Relaxed structures: P213 PtAl(100) on Fm-3m Cu(100)

1 cell of PtAl(100) on 4 of Cu(100), with [001] along [011]; the film is strained by +3.7% and +3.7% in the plane and −2.9% along its normal. The learned potential PET-MAD placed the film on the substrate, for up to three pairs of terminations. DFT then relaxed up to 6 Å on each side of the interface, with the rest of the substrate held and the rest of the film rigid, and the same atoms of each slab alone.

The interface (10 Al, 28 Cu and 10 Pt atoms), relaxed in r2SCAN+rVV10:
48
Lattice="5.0479 0 0 0 5.0479 0 0 0 35.84" pbc="T T F"
Cu 0 2.523 6.751
Cu 2.524 2.523 6.751
Cu 0 5.047 6.751
Cu 2.524 5.047 6.751
Cu 1.261 1.261 8.469
Cu 3.785 1.261 8.469
Cu 1.261 3.784 8.469
Cu 3.785 3.784 8.469
Cu 0.001 0.001 10.247
Cu 2.525 0.001 10.247
Cu 0.001 2.525 10.247
Cu 2.525 2.525 10.247
Cu 1.262 1.262 12.001
Cu 3.786 1.262 12.001
Cu 1.262 3.786 12.001
Cu 3.786 3.786 12.001
Cu 2.515 0.005 13.762
Cu 0.005 2.526 13.768
Cu 2.518 2.52 13.764
Cu 0.008 5.046 13.77
Cu 3.788 1.261 15.516
Cu 3.77 3.789 15.528
Cu 1.259 1.266 15.579
Cu 1.273 3.785 15.551
Cu 2.558 0.02 17.337
Cu 2.575 2.498 17.342
Cu 5.005 2.569 17.306
Cu 4.99 5.014 17.312
Pt 0.969 1.228 19.199
Al 1.611 3.781 19.159
Al 3.451 1.176 19.711
Pt 4.182 3.693 19.708
Al 0.871 0.14 21.423
Pt 1.908 2.742 21.42
Al 4.407 2.722 22.133
Pt 3.444 0.21 22.193
Pt 0.893 1.207 23.711
Al 1.852 3.766 23.726
Al 3.426 1.212 24.538
Pt 4.381 3.705 24.547
Pt 1.847 2.755 26.033
Al 0.892 0.189 26.051
Pt 3.388 0.214 26.828
Al 4.388 2.669 26.867
Pt 0.914 1.127 28.412
Al 1.814 3.682 28.504
Al 3.457 1.256 29.14
Pt 4.31 3.689 29.089

The strained slab of P213 PtAl(100) alone (10 Al and 10 Pt atoms), relaxed in r2SCAN+rVV10:
20
Lattice="5.0479 0 0 0 5.0479 0 0 0 24" pbc="T T F"
Al 1.817 3.826 7.003
Pt 0.947 1.188 7.062
Al 3.474 1.175 7.601
Pt 4.35 3.673 7.71
Al 0.892 0.155 9.274
Pt 1.899 2.756 9.294
Al 4.391 2.717 10.05
Pt 3.439 0.243 10.075
Pt 0.91 1.194 11.59
Al 1.867 3.759 11.6
Al 3.436 1.22 12.419
Pt 4.391 3.713 12.428
Al 0.902 0.196 13.933
Pt 1.857 2.762 13.914
Pt 3.398 0.221 14.709
Al 4.398 2.677 14.749
Pt 0.924 1.134 16.293
Al 1.824 3.69 16.385
Al 3.467 1.263 17.021
Pt 4.32 3.696 16.97
